Relaxed structures: bilayer YTe3

The layers stand free in vacuum.

One layer alone (6 Te and 2 Y atoms), relaxed in r2SCAN+rVV10:
8
Lattice="4.3174 0 0 0 4.3178 0 0 0 37.8" pbc="T T F"
Te 0 1.079 20.774
Te 2.159 3.238 20.775
Y 0 3.238 23.283
Te 2.159 1.079 24.198
Te 0 3.238 26.475
Y 2.159 1.079 27.392
Te 0 1.079 29.899
Te 2.159 3.238 29.899
